Relaxed surfaces of TlLa3O6 (Ia-3)

Miller indices refer to the conventional cell with roughly a = 11.2 Å. A slab's termination, or an adsorbate's site, needn't be the most stable one. Unless it was free, the lattice is the bulk crystal's, which may come from another functional.

A (111) slab (48 La, 96 O and 16 Tl atoms), relaxed in r2SCAN:
160
Lattice="15.8036 0 0 7.9018 13.6863 0 0 0 27.4811" pbc="T T F"
O 15.722 2.1 7.809
O 21.928 12.566 7.809
O 9.761 12.707 7.809
Tl 0 0 7.975
O 4.004 2.178 8.089
O 11.915 2.378 8.089
O 7.786 9.13 8.089
O 7.734 2.348 8.254
O 9.903 5.524 8.254
O 6.069 5.814 8.254
O 13.326 5.507 8.532
O 20.175 8.787 8.532
O 13.91 13.079 8.532
La 9.865 3.235 8.598
La 5.771 3.526 8.598
La 8.07 6.926 8.598
La 12.106 0.107 8.664
La 1.942 3.149 8.664
La 9.658 10.43 8.664
La 3.721 0.019 9.025
La 13.927 3.213 9.025
La 6.057 10.454 9.025
Tl 7.829 0.203 9.074
Tl 11.713 6.679 9.074
Tl 4.163 6.804 9.074
La 15.421 6.664 9.157
La 18.126 10.023 9.157
La 13.864 10.686 9.157
O 17.444 7.807 9.444
O 13.842 8.363 9.444
O 16.125 11.203 9.444
O 9.854 0.713 9.495
O 3.592 4.796 9.495
O 10.259 8.177 9.495
O 16.033 4.447 9.697
O 11.638 11.264 9.697
O 19.739 11.661 9.697
O 13.538 1.086 10.036
O 2.073 1.42 10.036
O 8.095 11.181 10.036
O 6.092 3.424 10.958
O 9.792 3.564 10.958
O 7.821 6.699 10.958
O 7.619 0.062 11.434
O 13.705 3.74 11.445
O 11.94 6.567 11.434
O 4.146 7.057 11.434
O 21.516 9.998 11.445
O 12.19 13.634 11.445
O 15.464 6.782 11.478
O 18.002 10.001 11.478
O 13.945 10.589 11.478
La 9.647 1.295 11.926
La 4.2 4.684 11.926
La 9.858 7.707 11.926
La 17.711 7.653 11.899
La 13.576 8.208 11.899
La 16.124 11.511 11.899
Tl 15.755 4.5 12.079
Tl 7.902 4.562 12.093
Tl 19.832 11.395 12.079
Tl 11.823 11.478 12.079
La 2.215 1.048 12.319
La 13.788 1.394 12.319
La 7.702 11.244 12.319
La 5.9 1.422 12.36
La 11.622 4.399 12.36
La 6.183 7.866 12.36
O 16.01 2.276 12.669
O 17.816 5.344 12.736
O 11.523 9.271 12.736
O 9.77 12.37 12.669
O 21.631 12.727 12.669
O 18.071 12.758 12.736
O 11.574 2.044 13.043
O 3.885 2.641 13.043
O 8.246 9.002 13.043
O 7.97 2.526 13.216
O 6.104 5.521 13.216
O 9.631 5.639 13.216
O 14.074 8.047 14.265
O 17.601 8.165 14.265
O 15.735 11.16 14.265
O 15.459 4.685 14.438
O 19.82 11.046 14.438
O 12.131 11.642 14.438
O 5.634 0.929 14.745
O 12.182 4.415 14.745
O 5.889 8.343 14.745
O 2.074 0.959 14.812
O 13.936 1.316 14.812
O 7.696 11.411 14.812
La 17.522 5.82 15.121
La 12.083 9.288 15.121
La 17.805 12.265 15.121
La 16.004 2.442 15.162
La 9.917 12.292 15.162
La 21.49 12.638 15.162
Tl 11.883 2.208 15.402
Tl 3.873 2.292 15.402
Tl 15.804 9.124 15.388
Tl 7.95 9.187 15.402
La 7.582 2.175 15.582
La 10.129 5.478 15.582
La 5.995 6.033 15.582
La 13.847 5.979 15.555
La 19.505 9.003 15.555
La 14.058 12.391 15.555
O 11.515 0.052 16.037
O 9.76 3.097 16.003
O 2.19 3.688 16.037
O 5.704 3.685 16.003
O 19.559 6.629 16.047
O 8.241 6.904 16.003
O 11.765 7.119 16.047
O 10.001 9.946 16.037
O 16.087 13.624 16.047
O 15.884 6.988 16.523
O 13.913 10.122 16.523
O 17.613 10.262 16.523
O 15.611 2.505 17.445
O 21.632 12.267 17.445
O 10.168 12.601 17.445
O 3.966 2.025 17.784
O 12.067 2.422 17.784
O 7.672 9.239 17.784
O 7.581 2.483 18.037
O 9.863 5.324 18.037
O 13.446 5.509 17.986
O 6.262 5.88 18.037
O 20.113 8.89 17.986
O 13.851 12.973 17.986
La 9.841 3.001 18.324
La 5.58 3.663 18.324
La 8.284 7.022 18.324
Tl 19.542 6.882 18.407
Tl 11.992 7.008 18.407
Tl 15.876 13.483 18.407
La 17.648 3.232 18.456
La 9.778 10.473 18.456
La 19.984 13.668 18.456
La 14.048 3.256 18.817
La 21.763 10.538 18.817
La 11.599 13.579 18.817
O 9.795 0.608 18.949
O 3.53 4.899 18.949
La 15.635 6.76 18.883
O 10.38 8.179 18.949
La 17.935 10.16 18.883
La 13.841 10.452 18.883
O 17.637 7.872 19.227
O 13.803 8.163 19.227
O 15.971 11.338 19.227
O 15.919 4.557 19.392
O 11.79 11.308 19.392
O 19.701 11.508 19.392
Tl 0 0 19.506
O 13.945 0.979 19.672
O 1.778 1.12 19.672
O 7.983 11.587 19.672

A (110) slab (24 La, 48 O and 8 Tl atoms), relaxed in r2SCAN with the first 33 atoms held:
80
Lattice="9.6777 0 0 -3.2259 9.1242 0 0 0 30.0356" pbc="T T F"
La 8.27 1.431 12.022
La 1.818 5.993 12.022
O 0.935 8.285 12.133
O 0.935 0.894 12.228
O 2.179 3.628 12.159
La 4.633 3.567 12.274
La 7.859 4.707 13.746
O 4.161 9.07 13.682
O 7.164 7.065 13.75
O 3.938 1.956 13.93
Tl 1.613 2.281 13.998
Tl 4.839 6.843 13.998
O -0.712 2.606 14.066
O 2.514 6.621 14.245
La 1.818 8.979 14.249
O 5.516 4.617 14.314
La 8.27 0.995 15.722
O 1.047 0.934 15.837
O 2.29 3.668 15.768
O -0.935 5.402 15.863
La 4.633 3.131 15.973
La -1.818 7.693 15.973
O 5.405 7.762 16.084
O 0.531 8.142 16.11
O 5.921 1.101 16.179
La 1.408 5.848 16.225
O 5.74 4.459 17.633
O 8.631 2.296 17.701
La 1.408 2.426 17.697
Tl 4.839 0 17.949
Tl -1.613 4.562 17.949
O 2.695 7.041 17.88
O 3.757 2.084 18.017
La 1.778 5.532 7.92
O 5.482 0.898 7.963
O 4.104 5.48 8.068
O 5.818 8.529 8.076
La 4.603 3.156 8.167
La -1.775 7.642 8.156
O 2.195 3.391 8.307
O -0.496 5.712 8.267
La 7.753 1.331 8.353
O 6.787 3.593 8.632
O -0.7 9.014 9.622
La 4.66 7.018 9.702
O 2.14 6.839 9.758
Tl 4.825 0.021 9.972
O -0.544 2.411 9.956
Tl -1.57 4.562 10.015
O 7.028 6.776 10.059
O 7.101 0.152 10.292
La 1.776 2.156 10.278
O 4.218 2.293 10.3
O -0.557 5.514 11.778
La -1.411 7.873 11.788
O 4.28 5.971 11.867
O 6.966 3.38 11.959
La 5.029 6.689 18.183
O -2.138 6.762 18.228
O 0.729 4.66 18.32
O 1.046 1.122 19.655
La 5.023 3.27 19.695
O 0.605 8.238 19.693
La 8.333 1.425 19.945
La 1.686 6.076 19.942
O 5.984 1.066 19.999
O 3.981 5.378 19.993
O 5.446 8.179 20.008
O 7.391 3.734 20.116
La -1.773 7.845 20.38
O -0.264 6.016 21.221
O 3.746 2.48 21.56
La 4.583 0.154 21.677
Tl 1.708 1.978 21.678
Tl 4.647 6.808 21.693
O -0.286 2.518 21.987
O 6.55 6.211 22.019
O 2.725 7.386 21.952
La -1.518 4.548 22.085
O -0.867 9.075 22.185

A (111) slab (72 La, 144 O and 24 Tl atoms), relaxed in r2SCAN with the first 80 atoms held:
240
Lattice="15.8036 0 0 7.9018 13.6863 0 0 0 33.9328" pbc="T T F"
O 14.033 8.023 14.272
O 17.642 8.142 14.272
O 15.735 11.208 14.272
O 15.488 4.666 14.453
O 19.823 11.08 14.453
O 12.1 11.627 14.453
O 5.721 0.894 14.676
O 12.169 4.508 14.676
O 5.816 8.285 14.676
O 2.112 0.934 14.788
O 13.939 1.362 14.788
O 7.654 11.39 14.788
La 16.055 2.426 15.148
La 17.527 5.848 15.148
La 12.104 9.269 15.148
La 9.877 12.255 15.148
La 17.779 12.255 15.148
La 21.478 12.691 15.148
Tl 3.951 2.281 15.353
Tl 11.853 2.281 15.353
Tl 7.902 9.124 15.353
Tl 15.804 9.124 15.353
La 7.65 2.136 15.559
La 10.129 5.557 15.559
La 5.926 5.993 15.559
La 13.828 5.993 15.559
La 19.503 8.979 15.559
La 14.08 12.401 15.559
O 9.767 3.2 15.919
O 5.79 3.628 15.919
O 8.149 6.858 15.919
O 11.537 0.055 16.031
O 2.181 3.668 16.031
O 9.988 9.964 16.031
O 19.507 6.621 16.254
O 11.784 7.168 16.254
O 16.119 13.583 16.254
O 15.872 7.041 16.435
O 13.965 10.107 16.435
O 17.574 10.225 16.435
O 15.735 2.084 17.498
O 21.935 12.585 17.498
O 9.74 12.704 17.498
O 4.019 1.956 17.678
O 12.1 2.503 17.678
O 7.586 9.228 17.678
O 13.623 5.456 17.902
O 20.07 9.07 17.902
O 13.717 12.847 17.902
O 7.654 2.266 18.014
O 10.014 5.496 18.014
O 6.037 5.925 18.014
La 12.104 0.145 18.374
La 1.975 3.131 18.374
La 9.877 3.131 18.374
La 5.675 3.567 18.374
La 8.153 6.988 18.374
La 9.626 10.41 18.374
Tl 0 0 18.579
Tl 7.902 0 18.579
Tl 3.951 6.843 18.579
Tl 11.853 6.843 18.579
La 14.08 3.276 18.785
La 15.552 6.698 18.785
La 18.031 10.119 18.785
La 13.828 10.555 18.785
La 21.73 10.555 18.785
La 11.601 13.541 18.785
O 17.668 7.762 19.145
O 13.691 8.191 19.145
O 16.051 11.42 19.145
O 9.988 0.84 19.257
O 3.635 4.617 19.257
O 10.082 8.23 19.257
O 16.119 4.459 19.48
O 11.605 11.183 19.48
O 19.686 11.731 19.48
O 13.965 0.983 19.661
O 1.77 1.101 19.661
O 7.97 11.603 19.661
O 15.719 2.098 7.802
O 21.931 12.565 7.802
O 9.761 12.71 7.802
Tl 0 0 7.959
O 4.005 2.168 8.072
O 11.923 2.385 8.072
O 7.777 9.134 8.072
O 7.738 2.345 8.222
O 9.904 5.529 8.222
O 6.063 5.813 8.222
O 13.33 5.506 8.521
O 20.174 8.791 8.521
O 13.907 13.076 8.521
La 9.868 3.239 8.564
La 5.773 3.521 8.564
La 8.065 6.926 8.564
La 12.109 0.112 8.652
La 1.944 3.144 8.652
La 9.652 10.431 8.652
La 3.725 0.012 9.018
Tl 7.834 0.198 9.042
La 13.93 3.22 9.018
Tl 11.715 6.686 9.042
Tl 4.156 6.803 9.042
La 6.05 10.454 9.018
La 15.426 6.663 9.162
La 18.124 10.028 9.162
La 13.861 10.682 9.162
O 17.448 7.806 9.436
O 13.839 8.359 9.436
O 16.123 11.208 9.436
O 9.86 0.712 9.456
O 3.589 4.792 9.456
O 10.257 8.183 9.456
O 16.041 4.445 9.697
O 11.632 11.258 9.697
O 19.737 11.669 9.697
O 13.521 1.1 10.038
O 2.094 1.426 10.038
O 8.09 11.16 10.038
O 6.089 3.42 10.923
O 9.797 3.563 10.923
O 7.819 6.703 10.923
O 7.641 0.064 11.398
O 13.726 3.76 11.449
O 11.928 6.585 11.398
O 4.137 7.037 11.398
O 21.488 10.008 11.449
O 12.196 13.605 11.449
O 15.47 6.793 11.482
O 17.989 10.001 11.482
O 13.952 10.579 11.482
La 9.669 1.293 11.886
La 4.187 4.666 11.886
La 9.849 7.727 11.886
La 17.716 7.65 11.898
La 13.571 8.205 11.898
La 16.124 11.518 11.898
Tl 15.767 4.506 12.098
Tl 7.902 4.562 12.075
Tl 19.821 11.402 12.098
Tl 11.822 11.465 12.098
La 2.231 1.021 12.317
La 5.928 1.415 12.328
La 13.804 1.422 12.317
La 11.614 4.426 12.328
La 6.163 7.845 12.328
La 7.671 11.243 12.317
O 16.034 2.257 12.683
O 17.824 5.341 12.742
O 11.517 9.266 12.742
O 9.741 12.358 12.683
O 18.069 12.766 12.742
O 21.635 12.758 12.683
O 11.569 2.065 13.058
O 3.906 2.635 13.058
O 8.231 8.987 13.058
O 7.997 2.507 13.168
O 6.074 5.507 13.168
O 9.634 5.672 13.168
O 6.169 3.452 20.764
O 9.729 3.617 20.764
O 7.807 6.617 20.764
O 7.573 0.138 20.875
O 11.898 6.489 20.875
O 4.235 7.059 20.875
O 13.783 3.783 21.19
O 15.573 6.867 21.25
O 21.44 10.045 21.19
O 17.873 10.053 21.25
O 13.965 10.453 21.25
O 12.188 13.545 21.19
La 9.64 1.279 21.605
La 4.19 4.698 21.605
La 9.875 7.709 21.605
La 17.804 7.703 21.616
La 13.572 8.103 21.616
La 16.035 11.567 21.616
Tl 15.84 4.618 21.835
Tl 11.883 11.346 21.835
Tl 19.688 11.409 21.835
Tl 7.902 4.562 21.858
La 2.233 0.919 22.035
La 5.955 1.397 22.047
La 13.891 1.474 22.035
La 11.616 4.458 22.047
La 6.135 7.831 22.047
La 7.581 11.293 22.035
O 11.667 2.087 22.535
O 16.137 2.331 22.451
O 3.875 2.539 22.535
O 17.881 5.365 22.484
O 8.163 9.061 22.535
O 11.509 9.205 22.484
O 9.754 12.232 22.451
O 18.021 12.803 22.484
O 21.52 12.81 22.451
O 7.985 2.421 23.009
O 6.007 5.561 23.009
O 9.714 5.704 23.009
O 13.71 7.698 23.895
O 18.086 8.024 23.895
O 15.615 11.651 23.895
O 15.566 4.68 24.236
O 19.771 11.141 24.236
O 12.073 11.552 24.236
O 1.964 0.765 24.497
O 5.547 0.942 24.477
O 14.159 1.319 24.497
O 12.215 4.333 24.477
O 5.944 8.412 24.477
O 7.582 11.603 24.497
La 16.181 2.461 24.771
La 9.845 12.129 24.771
La 21.385 12.783 24.771
Tl 11.648 2.321 24.89
Tl 4.088 2.439 24.89
La 17.677 5.905 24.915
Tl 7.97 8.927 24.89
La 12.079 9.112 24.915
La 17.655 12.356 24.915
La 13.859 5.98 25.281
La 19.498 9.012 25.281
La 14.053 12.38 25.281
O 11.433 0.333 25.412
La 7.739 2.198 25.368
O 2.474 3.618 25.412
La 10.031 5.603 25.368
La 5.936 5.885 25.368
O 9.798 9.735 25.412
O 9.74 3.312 25.71
O 5.899 3.595 25.71
O 8.065 6.78 25.71
O 19.684 6.739 25.861
O 11.798 6.956 25.861
O 15.929 13.677 25.861
Tl 15.804 9.124 25.974
O 15.888 7.026 26.131
O 13.945 10.1 26.131
O 17.578 10.246 26.131
